Relaxed surfaces of Cd7Te4Sb2 (P42/nmc)

Miller indices refer to the conventional cell with roughly a = 4.6 Å, c = 40.2 Å. A slab's termination, or an adsorbate's site, needn't be the most stable one. Unless it was free, the lattice is the bulk crystal's, which may come from another functional.

A (1 1 12) slab (70 Cd, 20 Sb and 40 Te atoms), relaxed in r2SCAN+rVV10:
130
Lattice="6.6202 0 0 0 55.6982 0 0 0 24.0132" pbc="T T F"
Sb 5.31 6.939 6.875
Sb 4.621 34.788 6.875
Sb 5.023 1.94 6.958
Sb 4.907 29.789 6.958
Te 5.177 25.076 7.064
Te 4.754 52.925 7.064
Te 5.296 11.454 7.218
Te 5.242 16.005 7.23
Te 4.634 39.303 7.218
Te 4.688 43.854 7.23
Te 5.216 20.575 7.259
Te 4.714 48.424 7.259
Cd 6.17 4.344 7.644
Cd 3.76 32.193 7.644
Cd 3.833 27.318 7.9
Cd 6.098 55.168 7.9
Cd 3.934 13.716 8.038
Cd 3.828 22.852 8.006
Cd 5.997 41.565 8.038
Cd 6.103 50.701 8.006
Cd 3.235 5.659 8.084
Cd 4.022 9.161 8.054
Cd 3.908 18.284 8.053
Cd 0.075 33.508 8.084
Cd 5.908 37.01 8.054
Cd 6.022 46.133 8.053
Cd 2.955 2.124 8.797
Cd 0.355 29.974 8.797
Cd 6.485 6.902 9.516
Cd 6.52 25.179 9.545
Sb 1.54 27.533 9.524
Cd 3.446 34.751 9.516
Cd 3.41 53.028 9.545
Sb 1.77 55.382 9.524
Cd 6.309 2.016 9.64
Cd 0.136 11.393 9.62
Cd 0.063 15.993 9.634
Cd 0.071 20.622 9.647
Cd 3.621 29.865 9.64
Cd 3.174 39.242 9.62
Cd 3.247 43.842 9.634
Cd 3.239 48.471 9.647
Te 1.774 9.063 9.696
Te 1.536 36.912 9.696
Sb 1.542 4.447 9.827
Te 1.766 13.71 9.755
Te 1.72 18.293 9.751
Te 1.695 22.932 9.761
Sb 1.769 32.296 9.827
Te 1.544 41.559 9.755
Te 1.59 46.142 9.751
Te 1.615 50.781 9.761
Sb 5 25.245 11.924
Cd 3.171 27.332 11.866
Sb 4.931 53.094 11.924
Cd 0.139 55.181 11.866
Cd 3.433 4.458 11.986
Te 5.07 6.807 11.988
Cd 3.408 9.1 12.01
Te 5.127 11.375 11.979
Cd 3.475 13.686 12.007
Te 5.127 15.996 12.034
Cd 3.408 18.271 12.003
Te 5.07 20.564 12.025
Cd 3.433 22.913 12.027
Cd 6.497 32.307 11.986
Te 4.86 34.656 11.988
Cd 6.523 36.949 12.01
Te 4.804 39.224 11.979
Cd 6.455 41.535 12.007
Te 4.804 43.845 12.034
Cd 6.523 46.12 12.003
Te 4.86 48.413 12.025
Cd 6.497 50.762 12.027
Cd 3.171 0.039 12.147
Sb 5 2.126 12.089
Cd 0.139 27.888 12.147
Sb 4.931 29.975 12.089
Sb 1.542 22.924 14.186
Sb 1.769 50.773 14.186
Te 1.695 4.439 14.253
Te 1.72 9.078 14.262
Te 1.766 13.661 14.258
Te 1.774 18.308 14.317
Te 1.615 32.288 14.253
Te 1.59 36.927 14.262
Te 1.544 41.51 14.258
Te 1.536 46.157 14.317
Cd 0.071 6.749 14.366
Cd 0.063 11.378 14.379
Cd 0.136 15.978 14.394
Cd 6.309 25.355 14.373
Cd 3.239 34.598 14.366
Cd 3.247 39.227 14.379
Cd 3.174 43.827 14.394
Cd 3.621 53.204 14.373
Cd 6.52 2.192 14.468
Cd 6.485 20.469 14.497
Sb 1.77 27.687 14.489
Cd 3.41 30.041 14.468
Cd 3.446 48.318 14.497
Sb 1.54 55.536 14.489
Cd 2.955 25.247 15.217
Cd 0.355 53.096 15.217
Cd 3.235 21.712 15.929
Cd 0.075 49.561 15.929
Cd 3.828 4.519 16.007
Cd 3.908 9.087 15.96
Cd 3.934 13.655 15.975
Cd 4.022 18.21 15.959
Cd 6.103 32.368 16.007
Cd 6.022 36.936 15.96
Cd 5.997 41.504 15.975
Cd 5.908 46.059 15.959
Cd 3.833 0.053 16.113
Cd 6.098 27.902 16.113
Cd 6.17 23.027 16.369
Cd 3.76 50.876 16.369
Te 5.216 6.796 16.754
Te 5.242 11.366 16.783
Te 5.296 15.917 16.795
Te 4.714 34.645 16.754
Te 4.688 39.215 16.783
Te 4.634 43.767 16.795
Te 5.177 2.295 16.949
Te 4.754 30.144 16.949
Sb 5.31 20.432 17.138
Sb 5.023 25.431 17.056
Sb 4.621 48.281 17.138
Sb 4.907 53.28 17.056

A (001) slab (28 Cd, 8 Sb and 16 Te atoms), relaxed in r2SCAN+rVV10 with the first 42 atoms held:
52
Lattice="6.6202 0 0 0 6.6202 0 0 0 53.4251" pbc="T T F"
Te 1.655 1.655 11.969
Te 4.965 4.965 11.969
Cd 3.31 0 13.562
Cd 0 3.31 13.562
Te 4.965 1.655 15.155
Te 1.655 4.965 15.155
Cd 0 0 16.748
Cd 3.31 3.31 16.748
Sb 1.655 1.655 18.368
Sb 4.965 4.965 18.368
Cd 3.31 0 19.891
Cd 0 3.31 19.891
Cd 0 0 20.384
Cd 3.31 3.31 20.384
Sb 4.965 1.655 21.907
Sb 1.655 4.965 21.907
Cd 3.31 0 23.526
Cd 0 3.31 23.526
Te 1.655 1.655 25.119
Te 4.965 4.965 25.119
Cd 0 0 26.713
Cd 3.31 3.31 26.713
Te 4.965 1.655 28.306
Te 1.655 4.965 28.306
Cd 3.31 0 29.898
Cd 0 3.31 29.898
Te 1.655 1.655 31.491
Te 4.965 4.965 31.491
Cd 0 0 33.084
Cd 3.31 3.31 33.084
Te 4.965 1.655 34.678
Te 1.655 4.965 34.678
Cd 3.31 0 36.271
Cd 0 3.31 36.271
Sb 1.655 1.655 37.89
Sb 4.965 4.965 37.89
Cd 0 0 39.413
Cd 3.31 3.31 39.413
Cd 3.31 0 39.906
Cd 0 3.31 39.906
Sb 4.965 1.655 41.429
Sb 1.655 4.965 41.429
Cd 3.31 0 8.673
Te 5.176 1.866 8.701
Te 1.444 4.755 8.701
Cd 0 0 10.347
Cd 3.31 3.31 10.347
Cd 0 0 43.077
Cd 3.31 3.31 43.077
Te 1.87 1.44 44.72
Cd 0 3.31 44.674
Te 4.75 5.18 44.72
